Relaxed crystal structures

Tl2PdI4 (P4/mmm), relaxed in r2SCAN+rVV10:
{"group": "P4/mmm", "cell": {"a": 7.893, "c": 4.442}, "sites": [["Tl", "2e", 0, 0.5, 0.5], ["Pd", "1a", 0, 0, 0], ["I", "4j", 0.2358, 0.2358, 0]]}

Tl4I3Br (Im-3m), relaxed in r2SCAN+rVV10:
{"group": "Im-3m", "cell": {"a": 8.266}, "sites": [["Tl", "8c", 0.25, 0.25, 0.25], ["Br", "2a", 0, 0, 0], ["I", "6b", 0, 0.5, 0.5]]}

CsTlI3 (R-3), relaxed in r2SCAN+rVV10:
{"group": "R-3", "cell": {"a": 8.9, "c": 20.329}, "sites": [["Cs", "6c", 0, 0, 0.2514], ["Tl", "3a", 0, 0, 0], ["Tl", "3b", 0, 0, 0.5], ["I", "18f", 0.093, 0.312, 0.0841]]}

Cs2TlSbI6 (R-3), relaxed in r2SCAN+rVV10:
{"group": "R-3", "cell": {"a": 9.007, "c": 20.165}, "sites": [["Cs", "6c", 0, 0, 0.252], ["Sb", "3a", 0, 0, 0], ["Tl", "3b", 0, 0, 0.5], ["I", "18f", 0.0837, 0.3077, 0.0846]]}

Cs2TlAsI6 (R-3), relaxed in r2SCAN+rVV10:
{"group": "R-3", "cell": {"a": 8.656, "c": 20.49}, "sites": [["Cs", "6c", 0, 0, 0.2505], ["As", "3a", 0, 0, 0], ["Tl", "3b", 0, 0, 0.5], ["I", "18f", 0.1129, 0.3089, 0.0801]]}

Cs2TlAsI6 (C2/m), relaxed in r2SCAN+rVV10:
{"group": "C2/m", "cell": {"a": 14.796, "b": 8.455, "c": 8.711, "beta": 125.44}, "sites": [["Cs", "4i", 0.2501, 0, 0.7508], ["As", "2a", 0, 0, 0], ["Tl", "2d", 0, 0.5, 0.5], ["I", "4i", 0.2338, 0, 0.2843], ["I", "8j", 0.0271, 0.2381, 0.7964]]}

Cs2TlBiI6 (R-3), relaxed in r2SCAN+rVV10:
{"group": "R-3", "cell": {"a": 9.12, "c": 20.076}, "sites": [["Cs", "6c", 0, 0, 0.2525], ["Bi", "3a", 0, 0, 0], ["Tl", "3b", 0, 0, 0.5], ["I", "18f", 0.0763, 0.308, 0.0862]]}

Rb2TlAsI6 (R-3), relaxed in r2SCAN+rVV10:
{"group": "R-3", "cell": {"a": 8.758, "c": 19.429}, "sites": [["Rb", "6c", 0, 0, 0.2474], ["As", "3a", 0, 0, 0], ["Tl", "3b", 0, 0, 0.5], ["I", "18f", 0.0667, 0.2962, 0.084]]}

Tl4AuI3 (Im-3m), relaxed in r2SCAN+rVV10:
{"group": "Im-3m", "cell": {"a": 8.147}, "sites": [["Tl", "8c", 0.25, 0.25, 0.25], ["Au", "2a", 0, 0, 0], ["I", "6b", 0, 0.5, 0.5]]}

TlAgI2 (I4/mcm), relaxed in r2SCAN+rVV10:
{"group": "I4/mcm", "cell": {"a": 8.285, "c": 7.673}, "sites": [["Tl", "4a", 0, 0, 0.25], ["Ag", "4b", 0, 0.5, 0.25], ["I", "8h", 0.1821, 0.6821, 0]]}
